Relaxed structures from a DFT study of SiIOC(CH3)(CHC(CH3)(O)) adsorbed on Si-terminated CoSi2(111)

They can include metastable forms and reference structures, such as a clean host or a free molecule. Learned potentials proposed many of the starting structures, and made any amorphous part.

A slab (C5Co36H7IO2Si73), relaxed in rev-vdW-DF2 with the first 54 atoms held:
124
Lattice="11.3475 0 0 -5.6737 9.8272 0 0 0 27.5" pbc="T T F"
Si 0 2.184 6
Si 3.783 2.184 6
Si 7.565 2.184 6
Si -1.891 5.46 6
Si 1.891 5.46 6
Si 5.674 5.46 6
Si -3.782 8.735 6
Si 0 8.735 6
Si 3.783 8.735 6
Co 1.891 1.092 6.772
Co 5.674 1.092 6.772
Co 9.456 1.092 6.772
Co 0 4.368 6.772
Co 3.783 4.368 6.772
Co 7.565 4.368 6.772
Co -1.891 7.643 6.772
Co 1.891 7.643 6.772
Co 5.674 7.643 6.772
Si 0 0 7.544
Si 3.783 0 7.544
Si 7.565 0 7.544
Si -1.891 3.276 7.544
Si 1.891 3.276 7.544
Si 5.674 3.276 7.544
Si -3.783 6.552 7.544
Si 0 6.552 7.544
Si 3.783 6.552 7.544
Si 1.891 1.092 9.088
Si 5.674 1.092 9.088
Si 9.456 1.092 9.088
Si 0 4.368 9.088
Si 3.783 4.368 9.088
Si 7.565 4.368 9.088
Si -1.891 7.643 9.088
Si 1.891 7.643 9.088
Si 5.674 7.643 9.088
Co 0 0 9.861
Co 3.783 0 9.861
Co 7.565 0 9.861
Co -1.891 3.276 9.861
Co 1.891 3.276 9.861
Co 5.674 3.276 9.861
Co -3.783 6.552 9.861
Co 0 6.552 9.861
Co 3.783 6.552 9.861
Si 0 2.184 10.633
Si 3.783 2.184 10.633
Si 7.565 2.184 10.633
Si -1.891 5.46 10.633
Si 1.891 5.46 10.633
Si 5.674 5.46 10.633
Si -3.782 8.735 10.633
Si 0 8.735 10.633
Si 3.783 8.735 10.633
Si -1.858 3.275 12.195
Si 1.912 3.268 12.175
Si 5.699 3.26 12.184
Si -3.748 6.532 12.188
Si 0.02 6.533 12.189
Si 3.796 6.536 12.19
Si -5.631 9.824 12.193
Si -1.865 9.804 12.192
Si 1.907 9.809 12.187
Co 3.807 2.169 12.925
Co 7.591 2.17 12.929
Co 5.695 5.445 12.921
Co -3.746 8.71 12.948
Co 3.81 8.736 12.917
Co 0.03 2.182 12.955
Co 1.904 5.443 12.964
Co -1.866 5.457 12.969
Co 0.013 8.711 12.966
Si 1.916 1.079 13.693
Si 5.695 1.079 13.693
Si 9.479 1.09 13.699
Si 3.792 4.354 13.688
Si 7.584 4.362 13.7
Si 1.914 7.63 13.682
Si 5.69 7.632 13.682
Si 0.015 4.367 13.754
Si -1.867 7.632 13.77
Si 3.821 2.168 15.214
Si 7.573 2.192 15.229
Si 5.639 5.43 15.21
Si 3.797 8.742 15.22
Si 0.03 2.212 15.273
Si 1.863 5.431 15.305
Si -1.877 5.473 15.286
Si -3.772 8.705 15.251
Si -0.001 8.704 15.297
Co 1.899 1.068 15.986
Co 5.702 1.09 15.999
Co 9.476 1.106 16.002
Co 3.779 4.343 15.986
Co 7.564 4.386 16.001
Co 1.924 7.643 15.957
Co 5.669 7.632 15.979
Co -0.049 4.378 16.138
Co -1.871 7.652 16.113
Si 7.598 0.003 16.633
Si 3.803 0.079 16.643
Si 3.791 6.546 16.639
Si 5.67 9.81 16.638
Si 5.685 3.28 16.667
Si 9.395 3.268 16.694
Si 7.457 6.514 16.68
Si 2.01 3.188 16.756
Si 0.058 6.612 16.846
O -2.873 7.186 17.926
Si 0.448 4.064 18.282
C 0.058 6.605 18.834
C -2.53 6.558 19.113
H 1.813 7.852 19.106
O 0.868 5.413 19.158
H 0.257 8.731 19.186
H 6.997 5.459 19.378
C -1.262 6.358 19.5
C 0.773 7.796 19.455
C 7.619 6.189 19.926
I -0.339 2.396 19.957
H 6.993 7.076 20.116
H -1.145 5.91 20.494
H 0.769 7.699 20.553
H 7.917 5.742 20.882

A slab (C5Co36H7IO2Si73), relaxed in rev-vdW-DF2 with the first 54 atoms held:
124
Lattice="11.3475 0 0 -5.6737 9.8272 0 0 0 27.5" pbc="T T F"
Si 0 2.184 6
Si 3.783 2.184 6
Si 7.565 2.184 6
Si -1.891 5.46 6
Si 1.891 5.46 6
Si 5.674 5.46 6
Si -3.782 8.735 6
Si 0 8.735 6
Si 3.783 8.735 6
Co 1.891 1.092 6.772
Co 5.674 1.092 6.772
Co 9.456 1.092 6.772
Co 0 4.368 6.772
Co 3.783 4.368 6.772
Co 7.565 4.368 6.772
Co -1.891 7.643 6.772
Co 1.891 7.643 6.772
Co 5.674 7.643 6.772
Si 0 0 7.544
Si 3.783 0 7.544
Si 7.565 0 7.544
Si -1.891 3.276 7.544
Si 1.891 3.276 7.544
Si 5.674 3.276 7.544
Si -3.783 6.552 7.544
Si 0 6.552 7.544
Si 3.783 6.552 7.544
Si 1.891 1.092 9.088
Si 5.674 1.092 9.088
Si 9.456 1.092 9.088
Si 0 4.368 9.088
Si 3.783 4.368 9.088
Si 7.565 4.368 9.088
Si -1.891 7.643 9.088
Si 1.891 7.643 9.088
Si 5.674 7.643 9.088
Co 0 0 9.861
Co 3.783 0 9.861
Co 7.565 0 9.861
Co -1.891 3.276 9.861
Co 1.891 3.276 9.861
Co 5.674 3.276 9.861
Co -3.783 6.552 9.861
Co 0 6.552 9.861
Co 3.783 6.552 9.861
Si 0 2.184 10.633
Si 3.783 2.184 10.633
Si 7.565 2.184 10.633
Si -1.891 5.46 10.633
Si 1.891 5.46 10.633
Si 5.674 5.46 10.633
Si -3.782 8.735 10.633
Si 0 8.735 10.633
Si 3.783 8.735 10.633
Si 7.578 0 12.183
Si 1.916 3.24 12.194
Si 5.703 3.25 12.197
Si 9.457 3.24 12.181
Si -3.758 6.535 12.179
Si 3.799 6.543 12.183
Si 0.018 6.565 12.19
Si -5.655 9.815 12.181
Si -1.862 9.818 12.184
Co 0.01 2.162 12.939
Co -1.871 5.439 12.921
Co 1.905 5.436 12.916
Co 5.692 5.454 12.92
Co -3.764 8.719 12.924
Co 3.8 8.733 12.935
Co 3.818 2.159 12.965
Co 7.57 2.161 13.003
Co 0.02 8.761 13.011
Si 1.908 1.073 13.687
Si 9.464 1.076 13.733
Si 0.007 4.348 13.681
Si 3.799 4.355 13.683
Si 7.578 4.358 13.703
Si -1.88 7.633 13.671
Si 1.909 7.633 13.654
Si 5.685 7.64 13.689
Si 5.689 1.1 13.834
Si -0.014 2.148 15.247
Si -1.888 5.448 15.211
Si 1.877 5.433 15.212
Si 5.686 5.481 15.206
Si -3.78 8.695 15.219
Si 3.8 8.705 15.236
Si 7.601 2.142 15.332
Si 3.793 2.155 15.288
Si -0.013 8.795 15.357
Co 1.889 7.604 15.92
Co 1.909 1.06 15.978
Co -0.018 4.329 15.982
Co 3.768 4.372 15.981
Co 7.586 4.362 16.006
Co -1.897 7.607 15.954
Co 5.67 7.627 16.005
Co 9.493 1.019 16.116
Co 5.645 1.186 16.274
Si 1.871 3.267 16.593
Si 5.67 3.424 16.589
Si -0.004 6.514 16.601
Si 3.767 6.541 16.651
Si 7.562 6.544 16.664
Si 1.918 9.717 16.715
Si -5.599 9.766 16.679
Si -1.898 3.351 16.79
Si -1.96 9.714 16.778
Si 9.598 1.392 18.28
C 6.168 1.193 18.481
O -1.601 9.754 18.469
C 7.248 0.139 18.611
C 4.78 1.094 18.617
H 3.033 2.352 18.728
H 6.554 2.181 18.759
H 0.322 8.249 19.024
O 8.388 0.782 19.244
C 3.99 2.189 19.25
H 4.539 3.136 19.321
C 1.205 8.754 19.439
H 2.043 8.043 19.457
I 0.002 1.798 19.982
H 3.737 1.841 20.268
H 0.974 9.067 20.471

A slab (C5Co36H7IO2Si73), relaxed in rev-vdW-DF2 with the first 54 atoms held:
124
Lattice="11.3475 0 0 -5.6737 9.8272 0 0 0 27.5" pbc="T T F"
Si 0 2.184 6
Si 3.783 2.184 6
Si 7.565 2.184 6
Si -1.891 5.46 6
Si 1.891 5.46 6
Si 5.674 5.46 6
Si -3.782 8.735 6
Si 0 8.735 6
Si 3.783 8.735 6
Co 1.891 1.092 6.772
Co 5.674 1.092 6.772
Co 9.456 1.092 6.772
Co 0 4.368 6.772
Co 3.783 4.368 6.772
Co 7.565 4.368 6.772
Co -1.891 7.643 6.772
Co 1.891 7.643 6.772
Co 5.674 7.643 6.772
Si 0 0 7.544
Si 3.783 0 7.544
Si 7.565 0 7.544
Si -1.891 3.276 7.544
Si 1.891 3.276 7.544
Si 5.674 3.276 7.544
Si -3.783 6.552 7.544
Si 0 6.552 7.544
Si 3.783 6.552 7.544
Si 1.891 1.092 9.088
Si 5.674 1.092 9.088
Si 9.456 1.092 9.088
Si 0 4.368 9.088
Si 3.783 4.368 9.088
Si 7.565 4.368 9.088
Si -1.891 7.643 9.088
Si 1.891 7.643 9.088
Si 5.674 7.643 9.088
Co 0 0 9.861
Co 3.783 0 9.861
Co 7.565 0 9.861
Co -1.891 3.276 9.861
Co 1.891 3.276 9.861
Co 5.674 3.276 9.861
Co -3.783 6.552 9.861
Co 0 6.552 9.861
Co 3.783 6.552 9.861
Si 0 2.184 10.633
Si 3.783 2.184 10.633
Si 7.565 2.184 10.633
Si -1.891 5.46 10.633
Si 1.891 5.46 10.633
Si 5.674 5.46 10.633
Si -3.782 8.735 10.633
Si 0 8.735 10.633
Si 3.783 8.735 10.633
Si -1.876 3.252 12.188
Si 1.934 3.274 12.194
Si 5.706 3.258 12.19
Si -3.75 6.542 12.184
Si 3.806 6.54 12.189
Si 0.029 6.558 12.181
Si -5.651 9.813 12.184
Si -1.848 9.816 12.193
Si 1.907 9.811 12.188
Co 0.033 2.175 12.913
Co -1.868 5.441 12.927
Co 5.704 5.454 12.921
Co -3.759 8.727 12.932
Co 3.801 8.719 12.937
Co 3.824 2.176 12.95
Co 7.576 2.161 12.966
Co 1.915 5.461 12.95
Co 0.029 8.733 12.997
Si 1.92 1.083 13.68
Si 9.479 1.081 13.675
Si 0.019 4.361 13.682
Si 3.804 4.366 13.7
Si 7.58 4.354 13.703
Si -1.872 7.634 13.683
Si 1.91 7.644 13.748
Si 5.691 7.637 13.701
Si 5.69 1.077 13.791
Si 0.032 2.183 15.212
Si -1.9 5.436 15.22
Si 5.702 5.476 15.208
Si -3.773 8.724 15.248
Si 3.822 8.728 15.244
Si 3.811 2.175 15.269
Si 7.567 2.158 15.289
Si 1.894 5.486 15.268
Si 0.056 8.744 15.341
Co 1.912 1.088 15.97
Co 9.501 1.094 15.957
Co 0.012 4.361 15.975
Co 3.786 4.374 16.001
Co 7.577 4.362 16.02
Co -1.879 7.629 15.958
Co 5.691 7.639 16.016
Co 1.974 7.657 16.133
Co 5.661 1.122 16.195
Si -1.864 3.272 16.636
Si 1.89 3.265 16.642
Si 5.67 3.366 16.626
Si 0.028 0.01 16.666
Si 7.674 0.029 16.746
Si -0.109 6.481 16.745
Si 3.859 6.525 16.691
Si -3.769 6.557 16.672
Si -1.917 9.789 16.698
C 5.877 1.164 18.281
Si 1.438 7.415 18.262
O 3.771 0.054 18.522
C 7.119 0.225 18.6
H 6.19 2.139 18.703
C 4.709 0.727 19.061
O 1.003 8.781 19.125
H 8.46 1.806 19.224
C 8.11 0.825 19.576
H 8.986 0.163 19.669
I 2.202 5.848 20.042
C 4.582 1.01 20.516
H 7.659 0.942 20.576
H 4.766 2.078 20.711
H 3.596 0.716 20.892
H 5.363 0.444 21.051

A slab (C5Co36H7IO2Si73), relaxed in rev-vdW-DF2 with the first 54 atoms held:
124
Lattice="11.3475 0 0 -5.6737 9.8272 0 0 0 27.5" pbc="T T F"
Si 0 2.184 6
Si 3.783 2.184 6
Si 7.565 2.184 6
Si -1.891 5.46 6
Si 1.891 5.46 6
Si 5.674 5.46 6
Si -3.782 8.735 6
Si 0 8.735 6
Si 3.783 8.735 6
Co 1.891 1.092 6.772
Co 5.674 1.092 6.772
Co 9.456 1.092 6.772
Co 0 4.368 6.772
Co 3.783 4.368 6.772
Co 7.565 4.368 6.772
Co -1.891 7.643 6.772
Co 1.891 7.643 6.772
Co 5.674 7.643 6.772
Si 0 0 7.544
Si 3.783 0 7.544
Si 7.565 0 7.544
Si -1.891 3.276 7.544
Si 1.891 3.276 7.544
Si 5.674 3.276 7.544
Si -3.783 6.552 7.544
Si 0 6.552 7.544
Si 3.783 6.552 7.544
Si 1.891 1.092 9.088
Si 5.674 1.092 9.088
Si 9.456 1.092 9.088
Si 0 4.368 9.088
Si 3.783 4.368 9.088
Si 7.565 4.368 9.088
Si -1.891 7.643 9.088
Si 1.891 7.643 9.088
Si 5.674 7.643 9.088
Co 0 0 9.861
Co 3.783 0 9.861
Co 7.565 0 9.861
Co -1.891 3.276 9.861
Co 1.891 3.276 9.861
Co 5.674 3.276 9.861
Co -3.783 6.552 9.861
Co 0 6.552 9.861
Co 3.783 6.552 9.861
Si 0 2.184 10.633
Si 3.783 2.184 10.633
Si 7.565 2.184 10.633
Si -1.891 5.46 10.633
Si 1.891 5.46 10.633
Si 5.674 5.46 10.633
Si -3.782 8.735 10.633
Si 0 8.735 10.633
Si 3.783 8.735 10.633
Si 0.026 0.006 12.193
Si -1.864 3.264 12.181
Si 1.904 3.261 12.191
Si 5.7 3.262 12.186
Si -3.749 6.533 12.196
Si 0.017 6.528 12.179
Si 3.803 6.534 12.191
Si -1.866 9.815 12.183
Si 1.919 9.82 12.175
Co 3.797 2.173 12.929
Co 7.588 2.174 12.946
Co 5.695 5.449 12.941
Co -3.761 8.733 12.93
Co 0.022 8.721 12.948
Co 3.815 8.729 12.935
Co 0.013 2.183 12.962
Co -1.866 5.438 12.974
Co 1.905 5.44 12.952
Si 1.912 7.637 13.627
Si 1.901 1.088 13.71
Si 5.689 1.082 13.668
Si 9.465 1.085 13.718
Si 3.797 4.355 13.699
Si 7.582 4.355 13.709
Si -1.874 7.632 13.671
Si 5.697 7.638 13.698
Si 0.016 4.36 13.755
Si 3.791 2.173 15.227
Si 5.701 5.448 15.248
Si -3.756 8.732 15.238
Si -0.01 2.195 15.286
Si 7.562 2.17 15.255
Si -1.841 5.412 15.305
Si 1.894 5.432 15.268
Si 0.034 8.734 15.281
Si 3.828 8.761 15.253
Co 5.675 1.096 15.95
Co -1.874 7.617 15.942
Co 1.957 7.642 15.868
Co 1.896 1.082 16.018
Co 9.444 1.087 16.029
Co 3.791 4.355 16.008
Co 7.577 4.361 16.012
Co 5.711 7.65 16.008
Co 0.061 4.361 16.154
Si 3.832 6.544 16.581
Si -1.876 9.807 16.636
Si 0 0.004 16.679
Si 1.951 3.235 16.694
Si 5.674 3.268 16.653
Si -3.762 6.557 16.653
Si 0.082 6.619 16.72
Si 7.536 0 16.777
Si 9.356 3.219 16.807
Si -0.429 4.232 18.316
O 1.639 9.377 18.413
C 0.286 6.739 18.703
H 2.084 5.487 18.775
H 5.552 1.491 19.032
H 2.379 7.231 19.044
C 0.442 9.246 19.091
O -0.613 5.67 19.154
C 1.68 6.406 19.232
C -0.197 8.055 19.206
C 5.665 0.674 19.765
H -1.136 8.04 19.764
I 0.198 2.582 20.063
H 4.711 0.53 20.289
H 1.607 6.244 20.32
H 6.43 0.996 20.491

A slab (C5Co36H7IO2Si73), relaxed in rev-vdW-DF2 with the first 54 atoms held:
124
Lattice="11.3475 0 0 -5.6737 9.8272 0 0 0 27.5" pbc="T T F"
Si 0 2.184 6
Si 3.783 2.184 6
Si 7.565 2.184 6
Si -1.891 5.46 6
Si 1.891 5.46 6
Si 5.674 5.46 6
Si -3.782 8.735 6
Si 0 8.735 6
Si 3.783 8.735 6
Co 1.891 1.092 6.772
Co 5.674 1.092 6.772
Co 9.456 1.092 6.772
Co 0 4.368 6.772
Co 3.783 4.368 6.772
Co 7.565 4.368 6.772
Co -1.891 7.643 6.772
Co 1.891 7.643 6.772
Co 5.674 7.643 6.772
Si 0 0 7.544
Si 3.783 0 7.544
Si 7.565 0 7.544
Si -1.891 3.276 7.544
Si 1.891 3.276 7.544
Si 5.674 3.276 7.544
Si -3.783 6.552 7.544
Si 0 6.552 7.544
Si 3.783 6.552 7.544
Si 1.891 1.092 9.088
Si 5.674 1.092 9.088
Si 9.456 1.092 9.088
Si 0 4.368 9.088
Si 3.783 4.368 9.088
Si 7.565 4.368 9.088
Si -1.891 7.643 9.088
Si 1.891 7.643 9.088
Si 5.674 7.643 9.088
Co 0 0 9.861
Co 3.783 0 9.861
Co 7.565 0 9.861
Co -1.891 3.276 9.861
Co 1.891 3.276 9.861
Co 5.674 3.276 9.861
Co -3.783 6.552 9.861
Co 0 6.552 9.861
Co 3.783 6.552 9.861
Si 0 2.184 10.633
Si 3.783 2.184 10.633
Si 7.565 2.184 10.633
Si -1.891 5.46 10.633
Si 1.891 5.46 10.633
Si 5.674 5.46 10.633
Si -3.782 8.735 10.633
Si 0 8.735 10.633
Si 3.783 8.735 10.633
Si 7.579 0.003 12.195
Si -1.876 3.273 12.19
Si 1.911 3.261 12.18
Si 5.704 3.269 12.19
Si -3.748 6.527 12.186
Si -0.006 6.523 12.183
Si 3.829 6.532 12.189
Si -5.641 9.805 12.183
Si -1.865 9.805 12.186
Co 0.022 2.161 12.922
Co 3.797 2.17 12.915
Co 1.921 5.449 12.914
Co -3.748 8.716 12.94
Co 0.017 8.713 12.939
Co 3.805 8.73 12.914
Co 7.58 2.195 12.968
Co -1.896 5.433 13.03
Co 5.721 5.437 12.984
Si 1.907 1.077 13.695
Si 5.684 1.079 13.69
Si 9.473 1.096 13.689
Si 0.021 4.351 13.666
Si 3.806 4.354 13.688
Si -1.877 7.624 13.742
Si 1.912 7.631 13.664
Si 5.697 7.637 13.669
Si 7.58 4.354 13.839
Si 0.03 2.175 15.232
Si 3.763 2.172 15.195
Si 1.937 5.447 15.2
Si 0 8.691 15.249
Si -3.768 8.75 15.247
Si 3.801 8.753 15.212
Si 7.58 2.193 15.295
Si 5.711 5.452 15.31
Si -1.927 5.457 15.387
Co 0.039 4.37 15.93
Co 5.674 7.666 15.946
Co 1.903 1.088 16.014
Co 5.674 1.056 15.981
Co 9.47 1.115 15.987
Co 3.785 4.366 16
Co 1.92 7.639 15.954
Co -1.902 7.691 16.111
Co 7.507 4.286 16.276
Si 5.55 3.181 16.61
Si 3.787 6.564 16.626
Si 1.912 9.806 16.596
Si -0.008 0.014 16.668
Si 3.778 0.059 16.693
Si 1.89 3.275 16.66
Si 0.139 6.479 16.725
Si -3.825 6.639 16.738
Si -1.755 3.282 16.78
Si -1.392 7.405 18.257
O -1.926 3.57 18.474
C 7.277 4.743 18.535
C 7.631 6.205 18.636
H 7.858 1.456 18.744
C 8.067 3.599 18.662
H 6.23 4.566 18.808
O -2.389 6.413 19.141
H 5.619 6.805 19.209
C 7.521 2.357 19.283
H 6.426 2.354 19.359
C 6.657 6.954 19.538
H -4.475 8.033 19.508
I -0.327 8.847 19.98
H 7.951 2.295 20.299
H 6.765 6.599 20.576
